Relaxed structures: P63/mmc C(0001) on Pnma GeS(100)

6 cells of C(0001) on 2 of GeS(100), with [1-100] along [001]; the film is strained by +3.6% and −2.2% in the plane and +0.3% along its normal. The learned potential PET-MAD placed the film on the substrate, for up to three pairs of terminations. DFT then relaxed up to 6 Å on each side of the interface, with the rest of the substrate held and the rest of the film rigid, and the same atoms of each slab alone.

The interface (C48Ge20S20), relaxed in r2SCAN+rVV10:
88
Lattice="0 4.4093 0 -7.2042 0 0 0 0 51.2" pbc="T T F"
Ge -4.503 2.646 6.783
Ge -0.901 2.646 6.783
S -6.301 4.247 7.093
S -2.699 4.247 7.093
S -4.499 2.056 9.124
S -0.897 2.056 9.124
Ge -6.3 0.457 9.426
Ge -2.698 0.457 9.426
Ge -4.503 3.83 12.147
Ge -0.9 3.83 12.147
S -6.304 2.235 12.443
S -2.702 2.235 12.443
S -4.503 0.03 14.512
S -0.9 0.03 14.512
Ge -6.304 1.626 14.808
Ge -2.702 1.626 14.808
Ge -4.503 2.784 17.407
Ge -0.9 2.784 17.407
S -6.304 4.379 17.702
S -2.702 4.379 17.702
S -4.503 2.174 19.772
S -0.9 2.174 19.772
Ge -6.304 0.579 20.067
Ge -2.702 0.579 20.067
Ge -4.503 3.83 22.666
Ge -0.9 3.83 22.666
S -6.304 2.235 22.962
S -2.702 2.235 22.962
S -4.503 0.03 25.031
S -0.9 0.03 25.031
Ge -6.304 1.626 25.327
Ge -2.702 1.626 25.327
Ge -4.502 2.738 28
Ge -0.904 2.74 28.011
S -6.303 4.349 28.262
S -2.706 4.349 28.273
S -4.505 2.135 30.352
S -0.905 2.134 30.364
Ge -6.305 0.523 30.599
Ge -2.707 0.524 30.61
C -4.041 0.784 33.948
C -2.838 1.532 33.944
C -2.839 2.991 33.941
C -4.04 3.737 33.948
C -6.44 0.786 33.979
C -1.635 0.785 33.956
C -5.24 1.535 33.964
C -0.436 1.533 33.969
C -5.239 2.99 33.964
C -0.436 2.989 33.972
C -6.44 3.736 33.977
C -1.636 3.738 33.956
C -5.233 0.036 37.344
C -2.831 0.036 37.341
C -0.43 0.035 37.344
C -6.434 0.782 37.345
C -4.032 0.783 37.343
C -1.63 0.783 37.343
C -6.433 2.241 37.345
C -4.033 2.24 37.342
C -1.632 2.241 37.343
C -5.232 2.988 37.342
C -2.833 2.988 37.34
C -0.431 2.987 37.344
C -6.426 0.766 40.67
C -4.025 0.766 40.67
C -1.623 0.766 40.67
C -5.226 1.509 40.669
C -2.824 1.509 40.669
C -0.423 1.509 40.669
C -5.226 2.97 40.67
C -2.824 2.97 40.67
C -0.423 2.97 40.67
C -6.427 3.713 40.669
C -4.025 3.713 40.669
C -1.624 3.713 40.669
C -6.434 0.682 44.214
C -4.033 0.682 44.214
C -1.632 0.682 44.214
C -6.434 2.144 44.214
C -4.033 2.144 44.214
C -1.632 2.144 44.214
C -5.234 2.887 44.214
C -2.832 2.887 44.214
C -0.431 2.887 44.214
C -5.234 4.349 44.214
C -2.832 4.349 44.214
C -0.431 4.349 44.214

The strained slab of P63/mmc C(0001) alone (C48), relaxed in r2SCAN+rVV10:
48
Lattice="0 4.4093 0 -7.2042 0 0 0 0 24" pbc="T T F"
C -6.458 0.802 6.814
C -4.056 0.802 6.814
C -1.655 0.802 6.814
C -5.257 1.55 6.814
C -2.856 1.549 6.814
C -0.454 1.549 6.815
C -5.257 3.007 6.815
C -2.856 3.007 6.815
C -0.454 3.006 6.814
C -6.458 3.754 6.815
C -4.057 3.754 6.815
C -1.655 3.753 6.815
C -5.22 0.012 10.275
C -2.818 0.012 10.274
C -0.417 0.012 10.275
C -6.42 0.759 10.275
C -4.02 0.76 10.274
C -1.618 0.759 10.275
C -6.421 2.217 10.274
C -4.019 2.218 10.276
C -1.617 2.217 10.275
C -5.22 2.964 10.275
C -2.819 2.964 10.276
C -0.417 2.964 10.275
C -6.392 0.815 13.74
C -3.99 0.815 13.74
C -1.589 0.815 13.74
C -5.191 1.558 13.74
C -2.79 1.558 13.74
C -0.389 1.558 13.74
C -5.191 3.02 13.74
C -2.79 3.02 13.74
C -0.388 3.02 13.74
C -6.392 3.763 13.74
C -3.991 3.763 13.74
C -1.589 3.763 13.74
C -6.4 0.732 17.285
C -3.999 0.732 17.285
C -1.597 0.732 17.285
C -6.4 2.194 17.284
C -3.999 2.194 17.284
C -1.597 2.194 17.284
C -5.199 2.937 17.285
C -2.798 2.937 17.285
C -0.397 2.937 17.285
C -5.199 4.399 17.284
C -2.798 4.399 17.284
C -0.397 4.399 17.284
